Relaxed structures from a DFT study of the reaction SiCl4 → SiCl3* + Cl* (dissociative adsorption) on bare Mo(110)

They can include metastable forms and reference structures, such as a clean host or a free molecule. Learned potentials proposed many of the starting structures, and made any amorphous part.

A slab (Cl4Mo64Si), relaxed in r2SCAN+rVV10 with the first 32 atoms held:
69
Lattice="10.8912 0 0 -3.6304 10.2683 0 0 0 25" pbc="T T F"
Mo 0.908 1.284 6
Mo 3.63 1.284 6
Mo 6.353 1.284 6
Mo 9.076 1.284 6
Mo 0 3.851 6
Mo 2.723 3.851 6
Mo 5.446 3.851 6
Mo 8.168 3.851 6
Mo -0.908 6.418 6
Mo 1.815 6.418 6
Mo 4.538 6.418 6
Mo 7.261 6.418 6
Mo -1.815 8.985 6
Mo 0.908 8.985 6
Mo 3.63 8.985 6
Mo 6.353 8.985 6
Mo 0 0 8.223
Mo 2.723 0 8.223
Mo 5.446 0 8.223
Mo 8.168 0 8.223
Mo -0.908 2.567 8.223
Mo 1.815 2.567 8.223
Mo 4.538 2.567 8.223
Mo 7.261 2.567 8.223
Mo -1.815 5.134 8.223
Mo 0.908 5.134 8.223
Mo 3.63 5.134 8.223
Mo 6.353 5.134 8.223
Mo -2.723 7.701 8.223
Mo 0 7.701 8.223
Mo 2.723 7.701 8.223
Mo 5.446 7.701 8.223
Mo 9.076 1.282 10.445
Mo 0.004 3.848 10.448
Mo 1.816 6.418 10.445
Mo 3.633 8.983 10.447
Mo 0.917 1.28 10.465
Mo 3.62 1.291 10.468
Mo 6.346 1.287 10.455
Mo 2.729 3.843 10.464
Mo 5.446 3.849 10.456
Mo 8.168 3.852 10.45
Mo -0.908 6.418 10.451
Mo 4.535 6.416 10.459
Mo 7.26 6.418 10.462
Mo -1.813 8.985 10.456
Mo 0.902 8.99 10.455
Mo 6.354 8.988 10.459
Mo 1.794 2.582 12.627
Mo 4.554 2.575 12.643
Mo 7.28 2.57 12.573
Mo 9.961 2.567 12.569
Mo -1.815 5.135 12.592
Mo 6.364 5.143 12.587
Mo 0.9 5.156 12.569
Mo 3.634 5.158 12.572
Mo 0.004 7.682 12.573
Mo 2.725 7.701 12.59
Mo 5.441 7.704 12.596
Mo 8.164 7.688 12.587
Mo 1.842 10.249 12.556
Mo -0.909 10.25 12.643
Mo 4.539 10.267 12.59
Mo 7.239 10.257 12.573
Cl 4.769 2.537 15.387
Cl 1.458 2.82 15.387
Cl -0.805 10.06 15.387
Si 3.028 1.709 16.072
Cl 3.045 1.697 18.091

A slab (Cl4Mo64Si), relaxed in r2SCAN+rVV10 with the first 32 atoms held:
69
Lattice="10.8912 0 0 -3.6304 10.2683 0 0 0 25" pbc="T T F"
Mo 0.908 1.284 6
Mo 3.63 1.284 6
Mo 6.353 1.284 6
Mo 9.076 1.284 6
Mo 0 3.851 6
Mo 2.723 3.851 6
Mo 5.446 3.851 6
Mo 8.168 3.851 6
Mo -0.908 6.418 6
Mo 1.815 6.418 6
Mo 4.538 6.418 6
Mo 7.261 6.418 6
Mo -1.815 8.985 6
Mo 0.908 8.985 6
Mo 3.63 8.985 6
Mo 6.353 8.985 6
Mo 0 0 8.223
Mo 2.723 0 8.223
Mo 5.446 0 8.223
Mo 8.168 0 8.223
Mo -0.908 2.567 8.223
Mo 1.815 2.567 8.223
Mo 4.538 2.567 8.223
Mo 7.261 2.567 8.223
Mo -1.815 5.134 8.223
Mo 0.908 5.134 8.223
Mo 3.63 5.134 8.223
Mo 6.353 5.134 8.223
Mo -2.723 7.701 8.223
Mo 0 7.701 8.223
Mo 2.723 7.701 8.223
Mo 5.446 7.701 8.223
Mo 9.079 1.281 10.448
Mo -0.001 3.85 10.446
Mo -0.908 6.419 10.45
Mo 1.819 6.415 10.448
Mo 0.906 8.985 10.45
Mo 3.631 8.986 10.445
Mo 0.909 1.287 10.459
Mo 3.633 1.284 10.457
Mo 6.347 1.289 10.455
Mo 2.731 3.847 10.462
Mo 5.436 3.857 10.468
Mo 8.162 3.854 10.455
Mo 4.544 6.41 10.463
Mo 7.261 6.415 10.457
Mo -1.816 8.985 10.462
Mo 6.35 8.982 10.46
Mo 8.17 0 12.591
Mo 10.887 0.003 12.597
Mo 4.535 2.549 12.645
Mo 7.288 2.548 12.554
Mo -0.908 2.565 12.591
Mo 1.793 2.555 12.572
Mo -1.796 5.137 12.572
Mo 0.884 5.135 12.569
Mo 3.609 5.149 12.626
Mo 6.37 5.144 12.645
Mo -2.712 7.711 12.588
Mo -0.001 7.702 12.593
Mo 2.715 7.723 12.569
Mo 5.45 7.726 12.572
Mo 1.818 10.249 12.572
Mo -0.913 10.255 12.588
Cl 4.64 2.361 15.385
Cl 6.58 5.108 15.385
Cl 3.269 5.387 15.395
Si 4.841 4.277 16.074
Cl 4.865 4.261 18.093

A slab (Cl4Mo64Si), relaxed in r2SCAN+rVV10 with the first 32 atoms held:
69
Lattice="10.8912 0 0 -3.6304 10.2683 0 0 0 25" pbc="T T F"
Mo 0.908 1.284 6
Mo 3.63 1.284 6
Mo 6.353 1.284 6
Mo 9.076 1.284 6
Mo 0 3.851 6
Mo 2.723 3.851 6
Mo 5.446 3.851 6
Mo 8.168 3.851 6
Mo -0.908 6.418 6
Mo 1.815 6.418 6
Mo 4.538 6.418 6
Mo 7.261 6.418 6
Mo -1.815 8.985 6
Mo 0.908 8.985 6
Mo 3.63 8.985 6
Mo 6.353 8.985 6
Mo 0 0 8.223
Mo 2.723 0 8.223
Mo 5.446 0 8.223
Mo 8.168 0 8.223
Mo -0.908 2.567 8.223
Mo 1.815 2.567 8.223
Mo 4.538 2.567 8.223
Mo 7.261 2.567 8.223
Mo -1.815 5.134 8.223
Mo 0.908 5.134 8.223
Mo 3.63 5.134 8.223
Mo 6.353 5.134 8.223
Mo -2.723 7.701 8.223
Mo 0 7.701 8.223
Mo 2.723 7.701 8.223
Mo 5.446 7.701 8.223
Mo 9.075 1.283 10.446
Mo 0.003 3.848 10.448
Mo 1.816 6.419 10.445
Mo 3.634 8.983 10.447
Mo 0.916 1.281 10.463
Mo 3.62 1.29 10.468
Mo 6.346 1.287 10.455
Mo 2.729 3.844 10.463
Mo 5.446 3.848 10.456
Mo 8.168 3.851 10.45
Mo -0.909 6.418 10.45
Mo 4.535 6.415 10.459
Mo 7.26 6.418 10.462
Mo -1.813 8.986 10.457
Mo 0.902 8.99 10.455
Mo 6.355 8.989 10.46
Mo 1.793 2.583 12.627
Mo 4.554 2.576 12.644
Mo 7.279 2.571 12.573
Mo 9.961 2.567 12.571
Mo -1.815 5.133 12.592
Mo 6.363 5.145 12.587
Mo 0.899 5.156 12.57
Mo 3.634 5.159 12.572
Mo 0.003 7.682 12.573
Mo 2.724 7.701 12.59
Mo 5.442 7.704 12.598
Mo 8.163 7.687 12.588
Mo -0.911 10.249 12.645
Mo 1.842 10.249 12.555
Mo 4.538 10.267 12.59
Mo 7.238 10.256 12.572
Cl 4.768 2.538 15.385
Cl 1.455 2.82 15.392
Cl -0.805 10.061 15.386
Si 3.027 1.71 16.073
Cl 3.051 1.695 18.092

A slab (Cl4Mo64Si), relaxed in r2SCAN+rVV10 with the first 32 atoms held:
69
Lattice="10.8912 0 0 -3.6304 10.2683 0 0 0 25" pbc="T T F"
Mo 0.908 1.284 6
Mo 3.63 1.284 6
Mo 6.353 1.284 6
Mo 9.076 1.284 6
Mo 0 3.851 6
Mo 2.723 3.851 6
Mo 5.446 3.851 6
Mo 8.168 3.851 6
Mo -0.908 6.418 6
Mo 1.815 6.418 6
Mo 4.538 6.418 6
Mo 7.261 6.418 6
Mo -1.815 8.985 6
Mo 0.908 8.985 6
Mo 3.63 8.985 6
Mo 6.353 8.985 6
Mo 0 0 8.223
Mo 2.723 0 8.223
Mo 5.446 0 8.223
Mo 8.168 0 8.223
Mo -0.908 2.567 8.223
Mo 1.815 2.567 8.223
Mo 4.538 2.567 8.223
Mo 7.261 2.567 8.223
Mo -1.815 5.134 8.223
Mo 0.908 5.134 8.223
Mo 3.63 5.134 8.223
Mo 6.353 5.134 8.223
Mo -2.723 7.701 8.223
Mo 0 7.701 8.223
Mo 2.723 7.701 8.223
Mo 5.446 7.701 8.223
Mo 0.908 1.282 10.45
Mo 9.073 1.286 10.448
Mo 0 3.851 10.445
Mo 1.812 6.42 10.447
Mo 3.63 8.984 10.446
Mo 6.354 8.984 10.45
Mo 3.631 1.286 10.456
Mo 6.348 1.291 10.463
Mo 2.729 3.847 10.454
Mo 5.455 3.844 10.467
Mo 8.159 3.854 10.463
Mo -0.909 6.414 10.459
Mo 4.544 6.412 10.454
Mo 7.258 6.416 10.456
Mo -1.814 8.984 10.462
Mo 0.911 8.987 10.459
Mo 0.001 0 12.592
Mo -0.884 2.567 12.569
Mo 1.796 2.564 12.572
Mo 4.522 2.557 12.644
Mo 7.282 2.552 12.626
Mo -1.793 5.147 12.571
Mo 0.908 5.136 12.59
Mo 3.604 5.153 12.553
Mo 6.356 5.152 12.645
Mo -2.718 7.715 12.588
Mo 0.005 7.698 12.597
Mo 2.721 7.702 12.59
Mo 5.443 7.72 12.572
Mo 1.811 10.244 12.572
Mo 4.546 10.247 12.569
Mo -0.918 10.258 12.588
Cl 7.621 2.314 15.389
Cl 4.31 2.595 15.387
Cl 6.252 5.342 15.387
Si 6.05 3.425 16.074
Cl 6.032 3.437 18.092

A slab (Cl4Mo64Si), relaxed in r2SCAN+rVV10 with the first 32 atoms held:
69
Lattice="10.8912 0 0 -3.6304 10.2683 0 0 0 25" pbc="T T F"
Mo 0.908 1.284 6
Mo 3.63 1.284 6
Mo 6.353 1.284 6
Mo 9.076 1.284 6
Mo 0 3.851 6
Mo 2.723 3.851 6
Mo 5.446 3.851 6
Mo 8.168 3.851 6
Mo -0.908 6.418 6
Mo 1.815 6.418 6
Mo 4.538 6.418 6
Mo 7.261 6.418 6
Mo -1.815 8.985 6
Mo 0.908 8.985 6
Mo 3.63 8.985 6
Mo 6.353 8.985 6
Mo 0 0 8.223
Mo 2.723 0 8.223
Mo 5.446 0 8.223
Mo 8.168 0 8.223
Mo -0.908 2.567 8.223
Mo 1.815 2.567 8.223
Mo 4.538 2.567 8.223
Mo 7.261 2.567 8.223
Mo -1.815 5.134 8.223
Mo 0.908 5.134 8.223
Mo 3.63 5.134 8.223
Mo 6.353 5.134 8.223
Mo -2.723 7.701 8.223
Mo 0 7.701 8.223
Mo 2.723 7.701 8.223
Mo 5.446 7.701 8.223
Mo 3.618 1.272 10.437
Mo 6.375 1.32 10.42
Mo 9.079 1.28 10.447
Mo 2.726 3.844 10.448
Mo 7.259 6.439 10.445
Mo 0.89 8.97 10.447
Mo 3.633 8.989 10.449
Mo 0.92 1.273 10.458
Mo 0 3.845 10.45
Mo 5.444 3.852 10.468
Mo 8.165 3.863 10.477
Mo -0.919 6.407 10.456
Mo 1.816 6.423 10.462
Mo 4.531 6.426 10.46
Mo -1.813 8.978 10.465
Mo 6.348 8.988 10.453
Mo 5.474 0.01 12.52
Mo 7.338 2.522 12.613
Mo 1.841 2.565 12.577
Mo 4.517 2.61 12.613
Mo 9.97 2.566 12.59
Mo 0.906 5.09 12.566
Mo 9.077 5.126 12.578
Mo 3.562 5.163 12.592
Mo 6.313 5.153 12.626
Mo -0.031 7.707 12.607
Mo 5.42 7.681 12.588
Mo 8.16 7.684 12.579
Mo 4.536 10.263 12.609
Mo 7.235 10.263 12.573
Mo 2.695 0.003 12.689
Mo 2.722 7.653 12.675
Cl 6.03 3.458 14.526
Si 1.201 9.93 14.8
Cl 1.209 7.614 14.91
Cl -0.919 10.174 15.312
Cl 5.684 0.116 16.626

A slab (Cl4Mo64Si), relaxed in r2SCAN+rVV10 with the first 32 atoms held:
69
Lattice="10.8912 0 0 -3.6304 10.2683 0 0 0 25" pbc="T T F"
Mo 0.908 1.284 6
Mo 3.63 1.284 6
Mo 6.353 1.284 6
Mo 9.076 1.284 6
Mo 0 3.851 6
Mo 2.723 3.851 6
Mo 5.446 3.851 6
Mo 8.168 3.851 6
Mo -0.908 6.418 6
Mo 1.815 6.418 6
Mo 4.538 6.418 6
Mo 7.261 6.418 6
Mo -1.815 8.985 6
Mo 0.908 8.985 6
Mo 3.63 8.985 6
Mo 6.353 8.985 6
Mo 0 0 8.223
Mo 2.723 0 8.223
Mo 5.446 0 8.223
Mo 8.168 0 8.223
Mo -0.908 2.567 8.223
Mo 1.815 2.567 8.223
Mo 4.538 2.567 8.223
Mo 7.261 2.567 8.223
Mo -1.815 5.134 8.223
Mo 0.908 5.134 8.223
Mo 3.63 5.134 8.223
Mo 6.353 5.134 8.223
Mo -2.723 7.701 8.223
Mo 0 7.701 8.223
Mo 2.723 7.701 8.223
Mo 5.446 7.701 8.223
Mo 2.698 3.82 10.4
Mo 8.171 3.865 10.446
Mo 4.552 6.431 10.443
Mo 0.918 8.959 10.445
Mo 6.365 8.991 10.445
Mo 0.904 1.278 10.456
Mo 3.643 1.276 10.468
Mo 6.346 1.289 10.463
Mo 9.073 1.287 10.459
Mo 5.45 3.848 10.469
Mo -0.008 3.853 10.454
Mo -0.902 6.417 10.458
Mo 1.814 6.415 10.453
Mo 7.258 6.425 10.463
Mo -1.813 8.981 10.463
Mo 3.623 8.979 10.468
Mo 3.592 5.103 12.534
Mo 0.019 0.009 12.592
Mo 2.72 0 12.58
Mo 1.808 2.56 12.569
Mo 4.47 2.602 12.633
Mo 7.28 2.551 12.609
Mo 9.972 2.577 12.592
Mo -1.789 5.139 12.582
Mo 0.897 5.135 12.603
Mo -2.713 7.718 12.58
Mo 0.028 7.707 12.586
Mo 5.463 7.696 12.614
Mo 1.842 10.266 12.627
Mo 4.609 10.265 12.552
Mo 6.398 5.152 12.666
Mo 2.715 7.772 12.673
Cl 5.804 1.69 14.533
Si 4.255 5.45 14.801
Cl 4.203 7.818 14.895
Cl 6.373 5.252 15.299
Cl 3.42 5.041 16.645
